Relaxed point defects in Ga3In2P3Te3 (Cm)

Each is one defect in a periodic cell, named by the atoms that it adds and removes. Nearby atoms may have rearranged, and its site needn't be the most stable one. Unless it was free, the lattice is the bulk crystal's, which may come from another functional.

One P vacancy (Ga15In10P14Te15, charge +3), relaxed in r2SCAN:
54
Lattice="-9.409 0 6.7012 0 12.4065 0 -8.3755 6.2032 -6.8408" pbc="T T T"
P -8.191 6.176 -4.745
P -8.353 14.326 -4.482
In -9.426 16.569 -3.779
Ga -6.096 6.171 -3.718
In -5.847 14.395 -3.68
In -9.697 7.729 -3.557
Ga -9.969 12.903 -3.556
In -5.282 10.336 -3.533
Te -12.898 6.192 -1.112
Te -5.76 6.196 -1.051
Te -2.177 12.415 -1.031
Te -9.303 12.453 -1.047
Te -9.598 4.279 -0.922
Te -2.538 8.155 -0.862
Te -13.189 10.498 -0.913
Te -6.067 10.505 -0.855
Te -6.039 14.343 -0.852
Te -13.17 14.359 -0.923
Te -2.533 4.295 -0.822
Te -9.608 8.19 -0.818
Ga -7.129 4.182 -0.051
Ga -14.201 8.234 -0.123
Ga -7.086 8.22 -0.051
Ga -10.72 10.449 -0.059
Ga -14.265 16.588 -0.094
Ga -3.55 1.978 -0.018
Ga -0.076 8.198 -0.012
Ga -3.55 10.422 0.005
Ga -10.707 14.484 -0.043
P -10.488 6.202 2.029
P -14.035 12.417 1.997
P -6.963 12.36 2.048
P -3.441 6.226 2.094
P -14.186 8.067 2.232
P -3.631 1.951 2.348
P -14.264 4.244 2.261
P -7.107 4.249 2.304
P -7.115 8.166 2.295
P -10.668 10.485 2.29
P -10.673 14.396 2.304
P -3.547 10.479 2.353
In -8.161 1.976 2.937
In -11.779 4.238 2.939
Ga -8.35 6.208 2.915
In -11.669 8.203 2.975
In -8.189 10.392 3.031
Ga -11.9 12.444 2.954
Ga -4.874 12.385 3.034
In -4.642 4.216 3.091
In -4.666 8.266 3.051
Te -8.004 6.235 5.664
Te -8.327 1.842 5.862
Ga -9.411 4.13 5.897
Te -8.363 10.425 5.889

One P vacancy (Ga15In10P14Te15, charge -3), relaxed in r2SCAN:
54
Lattice="-9.409 0 6.7012 0 12.4065 0 -8.3755 6.2032 -6.8408" pbc="T T T"
Ga -8.398 10.422 -6.779
Ga -8.399 14.408 -6.767
P -8.393 10.454 -4.456
P -8.396 14.39 -4.442
Ga -6.595 6.174 -4.024
In -9.156 7.822 -4.034
In -5.885 10.371 -3.808
Ga -9.607 12.418 -3.846
In -5.885 14.427 -3.804
In -9.158 16.989 -3.844
Te -5.901 6.2 -1.158
Te -12.889 6.204 -1.115
Te -9.329 12.394 -1.096
Te -9.592 8.211 -1.003
Te -2.272 12.41 -0.982
Te -13.135 14.339 -0.957
Te -9.63 4.189 -0.884
Te -2.485 4.235 -0.876
Te -16.708 8.163 -0.899
Te -2.481 8.182 -0.864
Te -6.047 10.426 -0.9
Te -13.139 10.45 -0.947
Te -6.08 14.396 -0.902
Te -16.693 16.648 -0.903
Ga -10.653 10.38 -0.052
Ga -3.632 2.037 0.023
Ga -7.176 4.225 -0.017
Ga -14.197 8.227 -0.035
Ga -7.175 8.196 -0.049
Ga -3.609 10.38 0.048
Ga -10.657 14.387 -0.034
Ga -14.181 16.568 -0.049
P -10.542 6.203 2.07
P -3.389 6.209 2.117
P -14.036 12.4 2.07
P -6.95 12.407 2.124
P -3.536 1.955 2.349
P -14.212 4.258 2.275
P -7.128 4.275 2.344
P -14.229 8.123 2.291
P -7.132 8.142 2.318
P -10.642 10.484 2.319
P -10.639 14.299 2.323
P -3.516 10.469 2.375
In -11.746 4.148 2.939
In -4.602 4.18 3.015
Ga -8.428 6.209 2.979
In -11.764 8.24 2.951
In -4.6 8.24 3.004
In -8.159 10.403 3.043
Ga -11.929 12.394 3.006
Ga -4.799 12.411 2.976
In -8.157 2.004 3.054
Te -8.083 6.214 5.687

One P vacancy (Ga15In10P14Te15, charge +1), loosely relaxed in r2SCAN:
54
Lattice="-9.409 0 6.7012 0 12.4065 0 -8.3755 6.2032 -6.8408" pbc="T T T"
P -8.385 10.416 -4.47
P -8.38 14.388 -4.476
In -9.362 8.051 -3.808
Ga -9.681 12.406 -3.778
In -9.349 16.761 -3.81
Ga -6.04 6.196 -3.699
In -5.891 10.407 -3.742
In -5.887 14.391 -3.746
Te -12.876 6.201 -1.11
Te -5.781 6.204 -1.05
Te -9.32 12.408 -1.084
Te -2.228 12.406 -1.069
Te -9.592 4.279 -0.928
Te -2.502 4.254 -0.854
Te -9.59 8.124 -0.928
Te -2.5 8.149 -0.858
Te -13.17 10.446 -0.939
Te -6.048 10.463 -0.872
Te -6.052 14.347 -0.876
Te -13.17 14.361 -0.937
Ga -14.264 8.199 -0.127
Ga -10.685 10.386 -0.102
Ga -10.686 14.43 -0.098
Ga -14.261 16.608 -0.127
Ga -3.568 2.005 -0.034
Ga -7.136 4.167 -0.021
Ga -0.021 4.192 0.008
Ga -7.134 8.239 -0.017
Ga -0.02 8.214 0.006
Ga -3.564 10.399 -0.032
P -14.073 12.399 2.006
P -10.504 6.203 2.053
P -3.417 6.203 2.118
P -6.961 12.406 2.096
P -14.274 4.248 2.235
P -14.27 8.146 2.237
P -3.514 1.9 2.326
P -7.102 4.25 2.332
P -7.103 8.16 2.336
P -10.687 10.449 2.254
P -3.508 10.505 2.328
P -10.688 14.362 2.259
Ga -11.945 12.406 2.917
In -8.192 2.003 3.007
In -11.739 4.211 2.985
In -4.589 4.165 3.045
Ga -8.374 6.206 3.003
In -11.735 8.196 2.982
In -4.587 8.241 3.047
In -8.195 10.407 3.013
Ga -4.829 12.403 3.018
Te -8.059 6.202 5.716
Te -8.378 1.931 5.898
Te -8.377 10.476 5.906

One P vacancy (Ga15In10P14Te15, charge -1), loosely relaxed in r2SCAN:
54
Lattice="-9.409 0 6.7012 0 12.4065 0 -8.3755 6.2032 -6.8408" pbc="T T T"
P -8.345 10.534 -4.513
P -8.362 14.281 -4.494
In -9.03 8.114 -3.874
Ga -6.826 6.216 -3.775
In -5.85 10.402 -3.789
Ga -9.654 12.401 -3.812
In -5.87 14.414 -3.779
In -9.05 16.705 -3.827
Te -5.926 6.198 -1.19
Te -12.888 6.205 -1.073
Te -9.341 12.402 -1.079
Te -9.592 8.171 -0.965
Te -2.216 12.396 -1.036
Te -9.605 4.221 -0.917
Te -2.512 4.253 -0.86
Te -2.508 8.149 -0.863
Te -13.163 10.434 -0.938
Te -6.025 10.455 -0.881
Te -13.172 14.377 -0.931
Te -6.027 14.353 -0.873
Ga -14.267 8.206 -0.057
Ga -10.682 10.377 -0.079
Ga -10.691 14.418 -0.06
Ga -14.273 16.61 -0.06
Ga -3.549 2.001 0.013
Ga -7.153 4.17 -0.023
Ga -0.024 4.229 -0.008
Ga -7.149 8.233 -0.032
Ga -0.027 8.176 0.009
Ga -3.556 10.392 0.027
P -14.017 12.414 2.027
P -10.53 6.201 2.052
P -3.411 6.201 2.14
P -6.898 12.408 2.131
P -7.082 4.25 2.326
P -14.42 4.355 2.28
P -14.387 8.063 2.282
P -7.088 8.153 2.321
P -10.676 10.434 2.28
P -10.69 14.375 2.297
P -3.368 1.898 2.365
P -3.388 10.495 2.376
In -11.836 8.183 2.95
In -8.175 2.006 3.009
In -4.545 4.127 3.039
In -11.853 4.233 2.953
Ga -8.388 6.199 2.976
In -4.558 8.27 3.04
In -8.171 10.4 3.008
Ga -11.908 12.405 2.951
Ga -4.728 12.403 3.024
Te -8.047 6.205 5.661
Te -8.374 1.957 5.895
Te -8.375 10.442 5.897

One P vacancy (Ga15In10P14Te15, charge +2, atomic moments summing to 0.4 μB), relaxed in r2SCAN:
54
Lattice="-9.409 0 6.7012 0 12.4065 0 -8.3755 6.2032 -6.8408" pbc="T T T"
P -8.183 6.217 -4.725
P -8.375 14.347 -4.458
In -9.341 8.287 -3.796
In -9.427 16.644 -3.771
Ga -6.094 6.16 -3.747
In -5.872 14.386 -3.68
In -5.473 10.31 -3.567
Ga -9.928 12.822 -3.578
Te -12.885 6.192 -1.083
Te -5.786 6.198 -1.047
Te -9.317 12.42 -1.046
Te -2.201 12.411 -1.041
Te -9.616 4.264 -0.908
Te -2.54 8.146 -0.859
Te -9.621 8.157 -0.927
Te -13.174 10.479 -0.927
Te -13.176 14.352 -0.934
Te -2.57 4.285 -0.837
Te -6.08 10.484 -0.838
Te -6.052 14.335 -0.84
Ga -14.212 8.231 -0.116
Ga -10.699 10.38 -0.066
Ga -10.709 14.451 -0.053
Ga -14.267 16.585 -0.095
Ga -3.569 1.977 0.017
Ga -7.143 4.179 -0.045
Ga -7.15 8.208 -0.046
Ga -0.081 8.198 0.014
Ga -3.559 10.413 0
P -14.092 12.387 2.005
P -10.49 6.196 2.057
P -3.441 6.202 2.102
P -6.921 12.373 2.097
P -14.185 8.067 2.24
P -14.253 4.225 2.261
P -7.11 4.241 2.313
P -7.119 8.152 2.303
P -10.665 10.479 2.285
P -10.692 14.358 2.298
P -3.512 1.945 2.366
P -3.543 10.471 2.351
In -8.174 1.973 2.947
In -11.768 4.211 2.94
Ga -8.353 6.197 2.948
In -11.676 8.212 2.981
In -4.653 8.248 3.038
In -8.175 10.393 3.037
Ga -11.947 12.408 2.955
Ga -4.803 12.413 3.048
In -4.624 4.157 3.06
Te -8.02 6.223 5.707
Te -8.343 1.841 5.865
Te -8.373 10.427 5.897
Ga -9.446 4.125 5.992

One P vacancy (Ga15In10P14Te15, charge -2, atomic moments summing to 0.6 μB), relaxed in r2SCAN:
54
Lattice="-9.409 0 6.7012 0 12.4065 0 -8.3755 6.2032 -6.8408" pbc="T T T"
Ga -8.398 10.427 -6.821
Ga -8.4 14.391 -6.807
P -8.365 10.498 -4.491
P -8.378 14.318 -4.474
Ga -6.741 6.212 -3.88
In -9.083 8.001 -3.923
In -9.097 16.814 -3.863
In -5.862 10.391 -3.8
Ga -9.638 12.403 -3.83
In -5.874 14.418 -3.795
Te -5.928 6.198 -1.183
Te -12.885 6.199 -1.089
Te -9.331 12.403 -1.091
Te -9.605 8.198 -0.967
Te -2.235 12.406 -0.996
Te -9.618 4.203 -0.916
Te -2.498 4.242 -0.867
Te -2.494 8.164 -0.866
Te -13.149 10.441 -0.942
Te -6.038 10.442 -0.89
Te -13.149 14.362 -0.942
Te -6.047 14.367 -0.889
Ga -14.235 8.216 -0.052
Ga -10.668 10.393 -0.057
Ga -14.234 16.588 -0.051
Ga -3.587 2.019 0.024
Ga -7.167 4.187 -0.027
Ga -7.168 8.216 -0.041
Ga -3.583 10.386 0.034
Ga -10.672 14.405 -0.046
P -10.54 6.201 2.062
P -3.402 6.202 2.123
P -14.018 12.408 2.053
P -6.915 12.405 2.134
P -14.324 4.31 2.28
P -7.103 4.26 2.328
P -14.306 8.1 2.279
P -7.108 8.146 2.317
P -10.658 10.467 2.307
P -10.665 14.34 2.312
P -3.443 1.924 2.363
P -3.449 10.478 2.374
In -11.81 4.191 2.945
In -11.802 8.215 2.945
In -8.165 2.004 3.026
In -4.572 4.15 3.029
Ga -8.409 6.202 2.971
In -4.577 8.251 3.024
In -8.162 10.401 3.027
Ga -11.913 12.403 2.991
Ga -4.755 12.404 3.01
Te -8.067 6.209 5.665
Te -8.356 1.955 5.912
Te -8.351 10.448 5.916

One Te vacancy (Ga15In10P15Te14, charge +2), loosely relaxed in r2SCAN:
54
Lattice="-9.409 0 6.7012 0 12.4065 0 -8.3755 6.2032 -6.8408" pbc="T T T"
P -8.225 6.206 -4.551
P -8.394 10.494 -4.502
P -8.391 14.323 -4.503
Ga -6.006 6.205 -4.168
In -9.433 8.278 -3.765
In -5.906 10.402 -3.844
Ga -9.676 12.409 -3.787
In -5.904 14.413 -3.842
In -9.432 16.537 -3.771
Te -12.876 6.199 -1.147
Te -9.32 12.402 -1.087
Te -13.158 10.483 -0.96
Te -2.159 12.404 -1.018
Te -13.16 14.324 -0.959
Te -5.969 14.319 -0.951
Te -9.605 4.253 -0.891
Te -2.566 4.284 -0.872
Te -9.616 8.142 -0.891
Te -2.572 8.115 -0.864
Te -5.978 10.48 -0.947
Ga -14.222 8.238 -0.168
Ga -14.225 16.568 -0.168
Ga -10.706 10.42 -0.051
Ga -10.705 14.386 -0.053
Ga -3.502 2.006 -0.001
Ga -0.068 4.216 -0.021
Ga -0.069 8.19 -0.022
Ga -3.509 10.398 -0.001
Ga -7.32 3.746 0.177
Ga -7.321 8.637 0.168
P -10.516 6.205 2.027
P -14.045 12.408 2.023
P -3.397 6.204 2.074
P -6.958 12.404 2.082
P -14.185 4.233 2.199
P -14.182 8.175 2.198
P -3.542 1.932 2.346
P -10.674 10.47 2.299
P -3.544 10.473 2.346
P -10.67 14.339 2.298
P -7.103 4.253 2.398
P -7.102 8.143 2.393
In -11.697 4.192 2.98
In -4.565 4.187 3.03
Ga -8.433 6.2 3
In -11.698 8.211 2.99
In -4.566 8.216 3.031
Ga -11.939 12.406 2.987
Ga -4.834 12.405 3.006
In -8.192 1.96 3.078
In -8.194 10.437 3.068
Te -8.065 6.204 5.7
Te -8.369 1.954 5.916
Te -8.365 10.447 5.909

One Te vacancy (Ga15In10P15Te14, charge -2), loosely relaxed in r2SCAN:
54
Lattice="-9.409 0 6.7012 0 12.4065 0 -8.3755 6.2032 -6.8408" pbc="T T T"
Ga -8.427 10.447 -6.797
Ga -8.386 14.425 -6.789
P -8.244 6.226 -4.785
P -8.413 10.474 -4.446
P -8.404 14.385 -4.436
In -9.507 8.197 -3.814
Ga -9.662 12.425 -3.755
In -9.474 16.661 -3.772
In -5.909 14.51 -3.674
Ga -6.179 6.38 -3.64
In -5.916 10.414 -3.637
Ga -6.648 7.005 -1.233
Te -12.888 6.242 -1.1
Te -9.221 12.376 -1.059
Te -9.403 7.975 -1.016
Te -16.409 12.421 -1.047
Te -2.349 12.385 -1.018
Te -9.582 4.257 -0.893
Te -2.482 8.133 -0.859
Te -12.985 10.439 -0.927
Te -13.143 14.398 -0.877
Te -2.546 4.275 -0.835
Te -6.12 9.773 -0.83
Te -6.141 14.767 -0.826
Ga -14.24 8.275 -0.131
Ga -10.472 10.246 -0.092
Ga -10.628 14.412 -0.07
Ga -3.677 2.037 -0.026
Ga -3.687 10.328 -0.011
Ga -14.248 16.652 -0.032
Ga -7.046 4.831 0.063
P -10.493 6.214 2.128
P -14.136 12.448 2.135
P -6.98 12.389 2.108
P -3.414 6.253 2.18
P -7.143 8.111 2.187
P -14.248 8.213 2.201
P -3.622 1.966 2.325
P -14.287 4.377 2.326
P -10.632 10.452 2.272
P -10.686 14.364 2.297
P -7.149 4.325 2.395
P -3.599 10.454 2.351
Ga -11.955 12.399 2.94
In -8.174 2.029 2.983
In -11.774 4.225 2.989
In -4.652 4.234 3.043
In -11.762 8.227 2.957
In -8.115 10.293 3.018
Ga -4.853 12.408 3.01
Ga -8.364 6.302 3.088
In -4.764 8.219 3.068
Te -8.363 2.01 5.866
Te -8.351 10.465 5.898

One Te vacancy (Ga15In10P15Te14, charge +1, atomic moments summing to 0.5 μB), loosely relaxed in r2SCAN:
54
Lattice="-9.409 0 6.7012 0 12.4065 0 -8.3755 6.2032 -6.8408" pbc="T T T"
P -8.204 6.204 -4.506
P -8.395 10.483 -4.493
P -8.392 14.33 -4.491
Ga -6.011 6.202 -4.11
In -5.907 10.399 -3.781
Ga -9.673 12.407 -3.777
In -5.903 14.408 -3.779
In -9.45 8.27 -3.749
In -9.447 16.541 -3.746
Te -12.891 6.205 -1.118
Te -9.304 12.397 -1.078
Te -2.218 12.404 -1.009
Te -13.139 14.34 -0.95
Te -9.612 4.283 -0.895
Te -2.58 4.295 -0.866
Te -9.609 8.109 -0.9
Te -2.577 8.115 -0.865
Te -6.053 10.291 -0.892
Te -13.135 10.476 -0.948
Te -6.052 14.509 -0.894
Ga -14.247 8.246 -0.159
Ga -14.247 16.57 -0.156
Ga -10.663 10.384 -0.063
Ga -10.661 14.412 -0.062
Ga -3.567 2.021 -0.013
Ga -0.076 4.218 -0.014
Ga -7.138 4.322 0.012
Ga -7.142 8.086 0.023
Ga -0.074 8.189 -0.012
Ga -3.568 10.385 -0.007
P -10.488 6.199 2.062
P -3.4 6.203 2.098
P -14.059 12.403 2.05
P -6.937 12.404 2.058
P -14.197 4.232 2.211
P -14.196 8.172 2.208
P -3.558 1.942 2.342
P -10.672 10.462 2.292
P -3.556 10.465 2.346
P -10.668 14.344 2.291
P -7.113 4.276 2.354
P -7.112 8.123 2.362
In -8.17 1.989 3
In -11.705 4.194 2.982
In -4.608 4.197 3.031
Ga -8.395 6.197 3.043
In -11.703 8.202 2.985
In -4.605 8.208 3.032
In -8.173 10.413 2.997
Ga -11.939 12.403 2.984
Ga -4.831 12.406 3.024
Te -8.061 6.204 5.73
Te -8.375 1.973 5.874
Te -8.373 10.429 5.866

One Te vacancy (Ga15In10P15Te14, charge -1, atomic moments summing to 0.5 μB), relaxed in r2SCAN:
54
Lattice="-9.409 0 6.7012 0 12.4065 0 -8.3755 6.2032 -6.8408" pbc="T T T"
P -8.171 6.201 -4.651
P -8.391 10.444 -4.477
P -8.386 14.367 -4.474
In -9.454 8.188 -3.773
Ga -9.633 12.405 -3.797
In -9.454 16.621 -3.771
In -5.897 10.345 -3.717
In -5.89 14.467 -3.723
Ga -6.054 6.206 -3.625
Te -12.908 6.206 -1.139
Te -9.236 12.405 -1.095
Te -16.411 12.409 -1.044
Te -2.341 12.409 -1.012
Te -13.113 14.343 -0.954
Te -9.61 4.304 -0.915
Te -2.524 4.283 -0.882
Te -9.598 8.093 -0.916
Te -2.518 8.131 -0.877
Te -6.127 9.938 -0.863
Te -13.106 10.464 -0.948
Te -6.126 14.865 -0.876
Ga -14.245 8.23 -0.125
Ga -10.61 10.375 -0.098
Ga -10.615 14.428 -0.097
Ga -14.242 16.583 -0.13
Ga -3.662 2.071 -0.03
Ga -0.045 4.198 0.007
Ga -7.097 4.885 -0.031
Ga -7.088 7.499 -0.038
Ga -0.04 8.217 0.011
Ga -3.661 10.341 -0.026
P -6.943 12.402 2.029
P -10.466 6.203 2.111
P -3.374 6.2 2.107
P -14.109 12.403 2.13
P -14.221 4.274 2.215
P -14.223 8.136 2.22
P -3.576 1.953 2.325
P -7.123 4.314 2.316
P -7.118 8.074 2.306
P -10.659 10.462 2.264
P -3.576 10.453 2.328
P -10.66 14.341 2.265
In -8.149 2.025 2.943
In -11.74 4.188 2.943
In -11.741 8.212 2.95
In -8.146 10.365 2.933
In -4.635 4.212 3.03
In -4.631 8.189 3.026
Ga -11.94 12.402 2.959
Ga -4.838 12.406 2.989
Ga -8.374 6.197 3.119
Te -8.357 1.972 5.836
Te -8.35 10.436 5.823

One Ga vacancy (Ga14In10P15Te15, charge -3), relaxed in r2SCAN:
54
Lattice="-9.409 0 6.7012 0 12.4065 0 -8.3755 6.2032 -6.8408" pbc="T T T"
P -8.41 10.494 -4.68
P -8.221 6.229 -4.645
P -8.379 14.348 -4.52
Ga -6.08 6.213 -3.766
In -9.403 8.334 -3.827
In -6.017 10.396 -3.838
Ga -9.607 12.332 -3.836
In -5.899 14.419 -3.756
In -9.43 16.591 -3.799
Te -12.835 6.151 -1.114
Te -9.359 12.423 -1.083
Te -5.731 6.176 -1.035
Te -2.234 12.416 -0.994
Te -9.604 4.228 -0.92
Te -9.591 8.16 -0.927
Te -2.471 8.17 -0.867
Te -13.163 10.388 -0.926
Te -6.046 10.425 -0.923
Te -13.207 14.321 -0.912
Te -6.064 14.344 -0.881
Te -2.228 4.176 -0.807
Ga -14.334 8.114 -0.162
Ga -3.558 2.134 -0.064
Ga -7.113 8.202 -0.054
Ga -10.691 10.392 -0.078
Ga -14.255 16.59 -0.098
Ga -7.128 4.175 -0.02
Ga -3.58 10.386 -0.039
Ga -10.72 14.413 -0.035
P -10.516 6.186 2.054
P -3.405 6.204 2.139
P -14.063 12.402 2.073
P -6.95 12.428 2.089
P -14.238 8.148 2.221
P -3.556 1.945 2.314
P -14.228 4.263 2.258
P -7.145 4.261 2.326
P -7.12 8.15 2.3
P -10.672 10.461 2.285
P -3.564 10.461 2.331
P -10.677 14.362 2.313
In -4.641 4.186 3.034
In -11.749 8.192 2.959
In -8.163 10.41 3.006
Ga -11.94 12.414 2.993
Ga -4.826 12.418 3.014
In -8.175 1.984 3.135
In -11.746 4.213 3.121
Ga -8.406 6.232 3.07
In -4.628 8.203 3.053
Te -8.191 6.131 5.679
Te -8.357 2.163 5.893
Te -8.352 10.529 5.877
Ga -9.34 8.19 6.634

One Ga vacancy (Ga14In10P15Te15, charge -2, atomic moments summing to 0.6 μB), loosely relaxed in r2SCAN:
54
Lattice="-9.409 0 6.7012 0 12.4065 0 -8.3755 6.2032 -6.8408" pbc="T T T"
P -8.232 6.222 -4.637
P -8.416 10.474 -4.644
P -8.386 14.342 -4.514
Ga -6.091 6.221 -3.766
In -9.402 8.317 -3.779
In -6.022 10.414 -3.805
Ga -9.611 12.326 -3.83
In -5.901 14.425 -3.772
In -9.438 16.585 -3.789
Te -12.908 6.243 -1.119
Te -9.355 12.415 -1.088
Te -5.73 6.165 -1.037
Te -2.24 12.381 -1.008
Te -9.623 4.232 -0.913
Te -9.589 8.135 -0.896
Te -2.465 8.149 -0.869
Te -6.055 10.444 -0.898
Te -13.17 10.462 -0.938
Te -13.214 14.35 -0.921
Te -6.007 14.383 -0.89
Te -1.946 4.063 -0.787
Ga -14.372 8.243 -0.139
Ga -10.683 10.379 -0.077
Ga -10.728 14.405 -0.055
Ga -14.24 16.625 -0.094
Ga -3.507 2.12 -0.045
Ga -7.143 4.179 -0.021
Ga -7.1 8.209 -0.048
Ga -3.593 10.366 -0.023
P -10.522 6.197 2.05
P -3.399 6.192 2.122
P -14.077 12.403 2.063
P -6.959 12.42 2.071
P -14.258 8.171 2.232
P -3.548 1.944 2.328
P -14.229 4.278 2.266
P -7.15 4.271 2.329
P -7.119 8.15 2.3
P -10.675 10.468 2.283
P -3.569 10.45 2.34
P -10.695 14.361 2.293
In -4.641 4.184 3.026
In -11.756 8.206 2.951
In -4.631 8.192 3.047
In -8.168 10.408 3.006
Ga -11.954 12.413 2.981
Ga -4.836 12.421 3
In -8.196 1.997 3.059
In -11.74 4.218 3.099
Ga -8.413 6.242 3.063
Te -8.13 6.126 5.668
Te -8.479 2.017 5.862
Te -8.349 10.514 5.882
Ga -9.345 8.162 6.647

One In vacancy (Ga15In9P15Te15, charge -3), relaxed in r2SCAN:
54
Lattice="-9.409 0 6.7012 0 12.4065 0 -8.3755 6.2032 -6.8408" pbc="T T T"
P -8.255 6.196 -4.663
P -8.374 10.459 -4.47
P -8.393 14.341 -4.525
Ga -6.088 6.283 -3.845
In -5.83 10.29 -3.789
Ga -9.656 12.408 -3.828
In -5.88 14.412 -3.79
In -9.462 16.574 -3.776
In -9.44 8.22 -3.727
Te -2.369 8.269 -1.312
Te -12.895 6.205 -1.094
Te -5.762 6.226 -1.073
Te -16.412 12.391 -1.09
Te -9.333 12.416 -1.123
Te -2.247 12.398 -1.022
Te -2.489 4.242 -0.882
Te -9.599 4.281 -0.898
Te -9.625 8.179 -0.857
Te -13.142 10.409 -0.937
Te -6.005 10.432 -0.894
Te -13.141 14.357 -0.946
Te -6.037 14.383 -0.898
Ga -0.128 8.17 -0.062
Ga -3.485 10.237 -0.061
Ga -10.661 14.429 -0.073
Ga -14.252 16.591 -0.097
Ga -3.542 2.012 -0.014
Ga -7.103 4.222 -0.045
Ga -0.024 4.192 0.01
Ga -14.266 8.203 0.015
Ga -7.127 8.223 -0.028
Ga -10.689 10.438 0.059
P -3.413 6.2 2.098
P -14.056 12.385 2.074
P -6.971 12.387 2.112
P -3.559 1.92 2.348
P -14.227 4.27 2.253
P -7.1 4.259 2.312
P -14.091 8.103 2.317
P -7.152 8.145 2.326
P -3.572 10.444 2.318
P -10.686 14.381 2.277
P -10.62 6.47 2.4
P -10.799 10.353 2.358
In -11.662 4.311 2.884
Ga -11.883 12.367 2.92
In -8.188 2.012 2.986
In -4.61 4.177 3.042
Ga -8.469 6.17 2.971
In -4.656 8.206 3.012
In -8.321 10.402 2.96
Ga -4.845 12.381 3.028
Te -8.345 1.956 5.853
Te -8.327 10.4 5.858

One In vacancy (Ga15In9P15Te15, charge -2, atomic moments summing to 0.5 μB), loosely relaxed in r2SCAN:
54
Lattice="-9.409 0 6.7012 0 12.4065 0 -8.3755 6.2032 -6.8408" pbc="T T T"
P -8.267 6.202 -4.684
P -8.369 10.468 -4.472
P -8.377 14.357 -4.464
Ga -6.102 6.3 -3.871
In -9.442 8.226 -3.755
In -5.818 10.281 -3.797
Ga -9.659 12.411 -3.81
In -5.864 14.407 -3.763
In -9.468 16.602 -3.763
Te -12.914 6.224 -1.108
Te -5.779 6.231 -1.104
Te -2.437 8.228 -1.084
Te -9.339 12.412 -1.104
Te -2.234 12.394 -1.03
Te -13.149 14.358 -0.96
Te -2.499 4.246 -0.871
Te -9.598 4.286 -0.854
Te -9.619 8.201 -0.883
Te -13.156 10.409 -0.928
Te -6.022 10.448 -0.902
Te -6.053 14.368 -0.887
Ga -7.088 4.226 -0.058
Ga -10.676 14.427 -0.083
Ga -14.241 16.592 -0.112
Ga -3.559 1.992 -0.023
Ga -0.022 4.177 0.009
Ga -14.274 8.205 0.024
Ga -7.128 8.232 -0.046
Ga -0.122 8.24 0.012
Ga -3.526 10.298 -0.042
Ga -10.703 10.426 0.068
P -3.403 6.194 2.089
P -14.054 12.382 2.067
P -6.957 12.396 2.107
P -14.242 4.276 2.244
P -10.539 6.319 2.162
P -3.561 1.933 2.339
P -7.076 4.256 2.3
P -14.078 8.092 2.317
P -7.132 8.165 2.313
P -3.575 10.463 2.329
P -10.686 14.35 2.268
P -10.788 10.333 2.359
In -11.715 4.207 2.939
Ga -11.884 12.332 2.916
In -8.185 2.015 2.975
Ga -8.36 6.171 2.98
In -4.634 8.208 2.999
In -8.316 10.421 2.957
Ga -4.842 12.402 3.028
In -4.589 4.185 3.061
Te -8.094 6.222 5.717
Te -8.348 1.954 5.841
Te -8.323 10.431 5.855

One interstitial P atom (Ga15In10P16Te15, charge +1), loosely relaxed in r2SCAN:
56
Lattice="-9.409 0 6.7012 0 12.4065 0 -8.3755 6.2032 -6.8408" pbc="T T T"
P -8.422 10.484 -4.497
P -8.414 14.375 -4.478
Ga -5.591 6.073 -4.22
P -8.123 6.253 -4.196
In -5.938 10.365 -3.75
Ga -9.692 12.424 -3.832
In -5.901 14.46 -3.775
In -9.595 16.546 -3.778
In -9.549 8.338 -3.687
P -6.982 5.343 -2.574
Te -12.882 6.182 -1.229
Te -16.445 12.424 -1.059
Te -9.31 12.387 -1.142
Te -13.096 14.206 -1.077
Te -2.521 4.251 -0.954
Te -13.169 10.476 -0.964
Te -2.257 12.404 -1.045
Te -9.646 4.241 -0.855
Te -2.521 8.158 -0.904
Te -6.116 10.467 -0.896
Te -6.078 14.433 -0.889
Te -16.73 16.693 -0.883
Te -16.784 8.105 -0.845
Te -9.692 8.153 -0.841
Te -5.837 6.289 -0.562
Ga -14.164 16.455 -0.393
Ga -14.231 8.217 -0.216
Ga -3.596 2.033 -0.064
Ga -10.708 10.438 -0.063
Ga -3.628 10.384 -0.088
Ga -10.665 14.37 -0.086
Ga -0.067 4.202 -0.012
Ga -0.058 8.232 0.011
Ga -7.279 8.347 0.146
Ga -7.221 4.14 0.232
P -14.002 4.075 1.912
P -3.424 6.169 2.01
P -10.446 6.205 2.056
P -14.132 8.186 2.136
P -14.129 12.385 2.053
P -7.016 12.411 2.072
P -3.589 1.942 2.291
P -10.694 10.493 2.289
P -3.647 10.458 2.26
P -10.66 14.271 2.265
P -7.183 8.206 2.469
P -7.176 4.198 2.553
In -11.615 4.138 2.892
In -11.668 8.218 2.944
In -4.636 8.179 2.945
Ga -4.878 12.413 2.947
In -4.626 4.19 3.034
Ga -12.003 12.394 2.955
In -8.224 1.93 3.136
Ga -8.395 6.211 3.1
In -8.236 10.465 3.105
